Relaxed surfaces of TeMoO6 (P-1)

Miller indices refer to the conventional cell with roughly a = 5.3 Å, b = 5.1 Å, c = 14.6 Å, alpha = 90.2°, beta = 86.6°, gamma = 90.1°. A slab's termination, or an adsorbate's site, needn't be the most stable one. Unless it was free, the lattice is the bulk crystal's, which may come from another functional.

A (001) slab with H2O added as an adsorbate (2 H, 8 Mo, 49 O and 8 Te atoms), relaxed in r2SCAN+U with the first 18 atoms held:
67
Lattice="5.0857 5.2822 0 -5.0909 5.2822 0 0 0 28.8988" pbc="T T F"
O -0.759 0.998 5.817
O -0.764 6.279 5.815
O -2.443 2.612 7.166
O -2.769 5.145 7.223
O 2.319 5.144 7.22
O -2.446 7.894 7.165
Mo -1.431 6.375 7.346
Mo 3.655 6.374 7.348
O 0.206 2.244 7.938
O -0.128 4.813 7.935
O 0.203 7.528 7.935
O -0.131 10.096 7.938
Mo 1.225 3.688 8.003
Mo 1.223 8.972 8.003
O -1.766 6.419 9.474
O 3.321 6.419 9.474
O -3.207 3.765 9.653
O 1.882 3.765 9.653
O -0.247 2.839 10.915
O -4.77 5.43 10.932
O 0.317 5.437 10.944
O -0.248 8.116 10.923
Te -1.286 6.501 11.267
Te 3.808 6.5 11.252
Te 1.265 3.87 11.529
Te 1.264 9.147 11.53
O -2.24 4.898 11.846
O 2.853 4.901 11.842
O -2.836 7.539 11.84
O 2.262 7.536 11.84
O -0.616 1.329 13.091
O -0.653 6.613 13.121
O 0.608 3.959 13.292
O 0.606 9.239 13.293
O -2.271 3.032 14.548
O 2.226 5.669 14.543
O 2.81 3.034 14.559
O -2.871 5.663 14.56
Te -1.273 1.419 14.853
Te -1.295 6.703 14.908
Te -3.822 4.065 15.125
Te 1.267 4.073 15.124
O 0.239 2.454 15.47
O -0.328 5.13 15.465
O 4.762 5.135 15.457
O 0.241 7.734 15.477
O 3.21 6.803 16.725
O -1.881 6.805 16.78
O 1.78 4.149 16.904
O -3.31 4.152 16.909
O 0.208 5.805 18.306
O -0.218 8.403 18.349
O 0.203 0.538 18.435
Mo -1.179 1.621 18.36
O -0.221 3.098 18.423
Mo -1.134 6.914 18.435
Mo -3.602 4.206 18.974
Mo 1.479 4.221 18.966
O 2.844 5.412 19.124
O 2.394 2.695 19.195
O -2.271 5.381 19.156
O 2.434 7.931 19.185
O 0.734 4.459 20.478
O 0.734 9.493 20.499
O -0.61 6.943 20.626
H -0.092 6.147 20.852
H -0.095 7.735 20.866

A (001) slab with NH3 added as an adsorbate (3 H, 8 Mo, 1 N, 48 O and 8 Te atoms), relaxed in r2SCAN+U with the first 18 atoms held:
68
Lattice="5.0857 5.2822 0 -5.0909 5.2822 0 0 0 28.8988" pbc="T T F"
O -0.759 0.998 5.817
O -0.764 6.279 5.815
O -2.443 2.612 7.166
O -2.769 5.145 7.223
O 2.319 5.144 7.22
O -2.446 7.894 7.165
Mo -1.431 6.375 7.346
Mo 3.655 6.374 7.348
O 0.206 2.244 7.938
O -0.128 4.813 7.935
O 0.203 7.528 7.935
O -0.131 10.096 7.938
Mo 1.225 3.688 8.003
Mo 1.223 8.972 8.003
O -1.766 6.419 9.474
O 3.321 6.419 9.474
O -3.207 3.765 9.653
O 1.882 3.765 9.653
O -0.247 2.839 10.914
O -4.771 5.43 10.932
O 0.317 5.438 10.945
O -0.249 8.116 10.923
Te -1.287 6.501 11.268
Te 3.808 6.5 11.252
Te 1.265 3.87 11.528
Te 1.263 9.147 11.529
O -2.24 4.898 11.845
O 2.852 4.901 11.842
O -2.837 7.539 11.839
O 2.261 7.536 11.84
O -0.616 1.329 13.091
O -0.654 6.613 13.124
O 0.607 3.959 13.291
O 0.605 9.238 13.291
O -2.269 3.034 14.547
O 2.226 5.67 14.544
O 2.809 3.035 14.558
O -2.87 5.661 14.555
Te -1.272 1.42 14.854
Te -1.296 6.703 14.913
Te -3.821 4.066 15.121
Te 1.267 4.073 15.121
O 0.24 2.454 15.471
O -0.323 5.131 15.468
O 4.762 5.136 15.458
O 0.243 7.738 15.477
O 3.209 6.805 16.727
O -1.873 6.802 16.777
O -3.305 4.152 16.905
O 1.781 4.155 16.903
O 0.265 5.837 18.337
O 0.218 0.56 18.418
Mo -1.169 1.631 18.357
O -0.226 3.116 18.412
Mo -1.092 6.928 18.432
O -0.196 8.428 18.358
Mo -3.577 4.216 18.965
Mo 1.503 4.221 18.96
O -2.232 5.374 19.118
O 2.868 5.407 19.142
O 2.402 2.681 19.167
O 2.437 7.932 19.204
O 0.765 4.385 20.483
O 0.772 9.588 20.494
N -0.692 6.953 20.672
H -0.154 6.125 20.928
H -0.188 7.796 20.944
H -1.578 6.93 21.163

A (001) slab (8 Mo, 48 O and 8 Te atoms), relaxed in r2SCAN+U with the first 18 atoms held:
64
Lattice="5.0857 5.2822 0 -5.0909 5.2822 0 0 0 28.8988" pbc="T T F"
O -0.759 0.998 5.817
O -0.764 6.279 5.815
O -2.443 2.612 7.166
O -2.769 5.145 7.223
O 2.319 5.144 7.22
O -2.446 7.894 7.165
Mo -1.431 6.375 7.346
Mo 3.655 6.374 7.348
O 0.206 2.244 7.938
O -0.128 4.813 7.935
O 0.203 7.528 7.935
O -0.131 10.096 7.938
Mo 1.225 3.688 8.003
Mo 1.223 8.972 8.003
O -1.766 6.419 9.474
O 3.321 6.419 9.474
O -3.207 3.765 9.653
O 1.882 3.765 9.653
O -0.243 2.837 10.919
O -4.768 5.433 10.938
O 0.321 5.433 10.938
O -0.245 8.119 10.919
Te -1.28 6.5 11.255
Te 3.808 6.5 11.255
Te 1.269 3.868 11.535
Te 1.266 9.15 11.535
O -2.234 4.901 11.845
O 2.854 4.901 11.845
O -2.826 7.538 11.842
O 2.262 7.538 11.842
O -0.624 1.33 13.098
O -0.627 6.612 13.098
O 0.614 3.957 13.301
O 0.612 9.239 13.301
O -2.275 3.031 14.557
O 2.814 3.032 14.557
O -2.867 5.668 14.555
O 2.222 5.668 14.554
Te -1.278 1.419 14.864
Te -1.282 6.702 14.864
Te -3.821 4.068 15.144
Te 1.267 4.069 15.144
O 0.233 2.45 15.481
O -0.333 5.136 15.462
O 4.755 5.136 15.461
O 0.23 7.732 15.481
O -1.896 6.805 16.746
O 3.192 6.802 16.746
O -3.333 4.149 16.925
O 1.755 4.151 16.925
Mo -1.235 1.597 18.395
Mo -1.238 6.88 18.395
O 0.118 0.473 18.461
O -0.216 3.042 18.459
O 0.114 5.755 18.459
O -0.218 8.324 18.461
Mo 1.42 4.195 19.05
Mo -3.669 4.194 19.051
O 2.434 2.677 19.233
O -2.333 5.426 19.177
O 2.755 5.428 19.178
O 2.43 7.959 19.234
O 0.747 4.29 20.579
O 0.747 9.571 20.582
